Relaxed surfaces of Cr2Ni2Ge2O9 (P-3c1)

Miller indices refer to the conventional cell with roughly a = 5.0 Å, c = 13.4 Å. A slab's termination, or an adsorbate's site, needn't be the most stable one. Unless it was free, the lattice is the bulk crystal's, which may come from another functional.

A (01-12) slab (12 Cr, 12 Ge, 12 Ni and 54 O atoms), relaxed in r2SCAN+U:
90
Lattice="4.9757 0 0 0 15.913 0 0 0 23.8715" pbc="T T F"
O 3.379 4.819 7.187
O 4.198 7.478 7.245
O 4.085 12.775 7.187
O 3.265 15.435 7.245
O 4.269 2.234 7.272
O 3.195 10.191 7.272
Ni 2.543 1.357 7.546
Ni 4.921 9.314 7.546
Cr 2.654 6.552 7.688
Cr 4.81 14.508 7.688
Ge 4.834 3.968 7.754
Ge 2.629 11.925 7.754
O 1.401 2.853 8.226
O 0.919 5.453 8.18
O 1.086 10.809 8.226
O 1.569 13.409 8.18
O 0.886 0.204 8.278
O 1.602 8.16 8.278
Ge 4.97 1.671 8.994
Cr 0.017 7.081 8.954
Ge 2.494 9.628 8.994
Cr 2.471 15.038 8.954
Ni 2.449 4.294 9.05
Ni 0.039 12.25 9.05
O 4.243 3.472 9.422
O 3.22 11.428 9.422
O 3.295 0.92 9.461
O 3.264 6.233 9.499
O 4.169 8.876 9.461
O 4.2 14.189 9.499
O 0.767 1.741 10.733
O 1.721 9.697 10.733
O 0.852 7.075 10.789
O 1.636 15.031 10.789
O 1.775 4.496 10.898
O 0.713 12.452 10.898
Ni 0.007 3.679 11.204
Ge 2.482 6.28 11.223
Ni 2.481 11.635 11.204
Ge 0.006 14.237 11.223
Cr 2.478 0.91 11.253
Cr 0.01 8.866 11.253
O 3.888 5.145 11.936
O 3.387 7.783 11.893
O 3.575 13.102 11.936
O 4.076 15.739 11.893
O 3.387 2.507 11.978
O 4.077 10.464 11.978
Cr 0.01 1.424 12.618
Ge 2.482 4.01 12.648
Cr 2.478 9.381 12.618
Ge 0.006 11.967 12.648
Ni 0.007 6.612 12.667
Ni 2.481 14.568 12.667
O 1.775 5.795 12.973
O 0.713 13.751 12.973
O 1.721 0.593 13.138
O 0.852 3.215 13.083
O 0.767 8.549 13.138
O 1.636 11.172 13.083
O 4.168 1.414 14.411
O 3.264 4.057 14.372
O 4.244 6.819 14.449
O 3.295 9.371 14.411
O 4.2 12.014 14.372
O 3.22 14.775 14.449
Ni 2.449 5.996 14.821
Ni 0.039 13.953 14.821
Ge 2.494 0.662 14.877
Cr 0.017 3.209 14.917
Ge 4.97 8.619 14.877
Cr 2.471 11.166 14.917
O 1.602 2.13 15.594
O 1.402 7.437 15.646
O 0.886 10.086 15.594
O 1.086 15.394 15.646
O 0.919 4.837 15.691
O 1.569 12.794 15.691
Ge 4.835 6.322 16.117
Ge 2.629 14.278 16.117
Cr 2.654 3.738 16.183
Cr 4.81 11.695 16.183
Ni 4.921 0.976 16.325
Ni 2.543 8.933 16.325
O 3.195 0.099 16.599
O 4.198 2.812 16.626
O 4.269 8.056 16.599
O 3.265 10.768 16.626
O 3.379 5.472 16.684
O 4.085 13.428 16.684

A (0001) slab (8 Cr, 8 Ge, 8 Ni and 36 O atoms), relaxed in r2SCAN+U:
60
Lattice="4.9757 0 0 0 8.6181 0 0 0 27.6573" pbc="T T F"
O 3.368 3.524 7.105
O 1.083 4.591 7.217
O 0.285 8.102 7.151
Ni 0.917 6.384 7.291
Ni 0.001 3.13 7.907
Ge 2.469 4.246 8.391
Ge 0.095 8.568 8.794
O 4.266 1.485 9.263
O 1.616 2.871 9.315
O 1.76 5.844 9.263
O 4.189 4.252 9.441
O 4.171 7.174 9.445
O 1.761 8.599 9.432
Cr 2.555 1.462 10.355
Cr 0.085 5.719 10.378
Cr 0.067 2.884 10.614
Cr 2.561 7.172 10.557
O 3.41 0.086 11.571
O 0.971 1.41 11.591
O 3.335 2.838 11.604
O 0.919 4.361 11.596
O 3.448 5.708 11.599
O 0.856 7.141 11.605
Ge 2.575 4.311 12.489
Ge 0.082 8.614 12.482
Ni 2.575 1.436 13.026
Ni 0.079 5.749 13.034
O 1.493 0 13.825
O 4.36 1.221 13.824
O 1.872 3.089 13.835
O 3.98 4.31 13.834
O 1.861 5.524 13.834
O 4.349 7.404 13.826
Ni 0.087 2.874 14.633
Ni 2.567 7.179 14.625
Ge 2.57 4.315 15.177
Ge 0.088 8.617 15.17
O 0.847 1.472 16.055
O 3.458 2.9 16.069
O 0.922 4.224 16.088
O 3.344 5.787 16.054
O 0.96 7.22 16.06
O 3.407 8.567 16.063
Cr 2.555 1.426 17.045
Cr 0.073 5.756 17.102
Cr 0.068 2.848 17.304
Cr 2.573 7.209 17.281
O 1.701 0.058 18.218
O 4.249 4.329 18.228
O 1.684 5.754 18.214
O 4.103 1.439 18.344
O 1.779 2.825 18.396
O 4.248 7.084 18.396
Ge 2.582 4.36 18.865
Ge 4.957 0.064 19.268
Ni 2.489 1.18 19.752
Ni 3.404 6.545 20.369
O 3.57 8.337 20.442
O 2.772 4.826 20.509
O 0.88 0.786 20.554

A (01-13) slab (16 Cr, 16 Ge, 16 Ni and 72 O atoms, net moment 2 μB), relaxed in r2SCAN+U with the first 51 atoms held:
120
Lattice="4.9757 0 0 -2.4878 18.6028 0 0 0 28.0382" pbc="T T F"
O 0.704 18.345 11.398
O -0.704 9.241 11.602
O 1.591 3.166 11.732
Ge 0 7.428 11.659
O 1.724 15.62 11.788
Ni 2.488 17.616 11.801
Cr 2.488 4.886 12.118
O 3.315 6.737 12.221
O 1.08 0.589 12.275
O 0.827 13.045 12.329
Cr 0 14.896 12.432
Ni 0 2.166 12.749
O 4.212 4.162 12.762
O -0.897 16.616 12.818
O 1.784 10.541 12.948
Ge 2.488 12.354 12.891
O 3.192 1.437 13.152
Ge 0 18.226 13.209
O 0.764 7.816 13.337
Ni 0 9.812 13.35
O -1.591 13.965 13.281
Cr 2.488 15.685 13.667
O -1.08 11.388 13.824
O 1.661 17.535 13.77
O 1.661 5.241 13.879
Cr 2.488 7.091 13.982
Ni 0 12.964 14.299
O 0.764 14.96 14.311
Ge 0 4.55 14.44
O 3.384 8.811 14.368
O 0.704 2.737 14.497
O 1.784 12.235 14.701
O 4.079 6.161 14.83
Ge 2.488 10.422 14.758
O 1.724 0.012 14.887
Ni 2.488 2.008 14.899
Cr 0 7.881 15.216
O 0.827 9.731 15.319
O 3.568 3.584 15.374
O -1.661 16.04 15.428
Cr 2.488 17.89 15.531
Ni 2.488 5.16 15.848
O 4.079 1.007 15.917
O 1.724 7.156 15.861
O -0.704 13.535 16.046
Ge 0 15.349 15.989
Ge 0 2.618 16.307
O 0.704 4.431 16.25
O 3.252 10.81 16.436
Ni 2.488 12.806 16.449
O 0.897 16.959 16.38
O 0.889 1.857 7.225
O -0.826 17.914 7.711
Cr 2.255 1.13 7.863
O 3.284 2.66 8.152
O -1.784 15.419 8.257
Ge 2.65 17.213 8.413
O 4.088 0.128 8.517
Ge 2.416 4.341 8.499
Ni -0.058 14.616 8.711
O -0.775 12.753 8.762
Cr -0.049 1.965 8.951
O 1.095 16.195 9.117
O 0.762 3.742 9.16
O 3.386 10.124 9.2
Cr 2.658 11.923 9.367
Ni 0.065 17.781 9.63
O 1.676 1.147 9.685
O 1.605 13.614 9.655
O -0.686 7.583 9.803
Ge -0.124 9.378 9.884
O 0.927 10.935 10.053
Ge 2.488 15.199 10.077
O -1.732 17.029 10.134
O 3.237 4.863 10.251
Ni 2.54 6.819 10.251
Cr 0.018 12.686 10.516
O 1.422 8.404 10.634
O -0.814 14.541 10.672
O 4.116 2.261 10.764
Cr -0.015 4.108 10.872
Ni 2.457 9.983 11.146
O 0.916 5.849 11.233
O 3.261 11.96 11.215
Ge 2.491 1.572 11.355
Cr 2.454 0.073 16.798
O 1.635 1.935 16.855
O -0.815 8.229 16.978
O 1.398 14.354 16.983
Cr 0.018 10.07 17.126
Ni 2.499 15.988 17.416
O -1.719 17.922 17.434
O 3.222 5.747 17.528
Ge 2.484 7.572 17.576
O 0.951 11.814 17.569
Ge -0.081 13.335 17.743
O -0.671 15.172 17.944
O 4.207 3.037 17.973
Ni 0.042 5.004 18.029
O 1.605 9.163 17.989
Cr 2.664 10.845 18.276
O -1.569 12.647 18.428
O 3.287 0.476 18.499
O 1.082 6.588 18.548
Cr 2.456 2.317 18.616
Ni -0.062 8.164 18.948
O -0.768 10.027 18.886
O 1.557 4.061 19.099
O 1.809 16.489 19.119
Ge 2.633 5.578 19.262
O 3.183 7.375 19.389
Ge 2.425 18.201 19.375
Ni 0.011 16.217 19.462
O 0.899 1.389 19.553
Cr -0.151 3.044 19.808
O 4.085 4.851 19.976
O -0.99 17.607 20.177
Ni 2.481 0.568 20.382
O 3.206 2.295 20.401
O 1.522 18.424 20.919

A (10-12) slab (12 Cr, 12 Ge, 12 Ni and 54 O atoms), relaxed in r2SCAN+U:
90
Lattice="4.9757 0 0 0 15.913 0 0 0 25.2137" pbc="T T F"
O 1.548 8.173 7.033
O 1.017 0.238 7.137
O 1.73 2.997 7.118
Cr 0.115 9.385 7.698
Cr 2.223 1.581 7.759
O 3.023 5.548 7.968
O 4.471 13.534 7.995
Ge 2.453 7.21 8.104
Ge 0.007 15.22 8.171
O 3.872 2.504 8.448
O 3.605 10.597 8.407
O 4.11 7.804 8.501
O 3.318 15.822 8.5
Ni 2.433 3.9 8.93
Ni 4.747 5.928 8.851
Ni 2.706 13.919 8.856
Ni 0.046 11.871 9.073
O 1.511 1.813 9.517
O 0.983 9.887 9.488
O 0.624 4.384 9.649
O 1.526 7.122 9.66
O 1.862 12.386 9.653
O 0.959 15.069 9.69
Ge 2.633 10.562 9.938
Ge 4.821 2.616 9.972
Cr 2.47 0.285 10.332
Cr 0.033 8.272 10.286
O 3.482 3.803 10.737
O 4.204 6.435 10.774
O 3.3 9.035 10.848
O 3.968 11.74 10.754
O 3.275 14.38 10.775
O 4.171 1.067 10.878
Cr 2.492 7.23 11.371
Cr 4.973 15.186 11.394
Ge 4.942 4.853 11.493
Ge 2.513 12.8 11.491
O 0.649 3.105 11.76
O 1.839 11.077 11.773
O 1.628 5.584 12.047
O 0.859 13.542 12.041
O 1.565 0.32 12.07
O 0.925 8.295 12.053
Ni 2.444 3.634 12.424
Ni 0.045 11.585 12.426
Ni 4.931 1.565 12.786
Ni 2.531 9.517 12.787
O 3.411 12.831 13.142
O 4.05 4.855 13.159
O 3.347 7.567 13.165
O 4.117 15.522 13.171
O 3.137 2.074 13.438
O 4.327 10.045 13.451
Ge 2.463 0.351 13.721
Ge 0.034 8.297 13.718
Cr 2.483 5.921 13.841
Cr 0.003 13.878 13.818
O 0.805 12.083 14.333
O 1.676 4.116 14.363
O 0.771 6.716 14.438
O 1.701 14.684 14.437
O 1.008 1.411 14.457
O 1.493 9.347 14.474
Cr 4.942 4.878 14.926
Cr 2.506 12.865 14.879
Ge 0.154 10.534 15.239
Ge 2.343 2.588 15.273
O 4.017 13.994 15.522
O 3.114 0.765 15.559
O 3.449 6.029 15.552
O 4.351 8.767 15.562
O 3.992 3.264 15.723
O 3.464 11.337 15.695
Ni 4.93 1.279 16.139
Ni 2.542 9.251 16.28
Ni 0.228 7.222 16.36
Ni 2.27 15.144 16.356
O 0.865 5.347 16.711
O 1.658 13.242 16.712
O 1.371 2.554 16.805
O 1.103 10.646 16.763
Ge 4.969 13.844 17.041
Ge 2.522 5.94 17.107
O 1.953 7.603 17.243
O 0.505 15.53 17.217
Cr 4.861 3.766 17.514
Cr 2.752 11.57 17.453
O 3.246 10.154 18.094
O 3.959 12.913 18.075
O 3.428 4.978 18.179
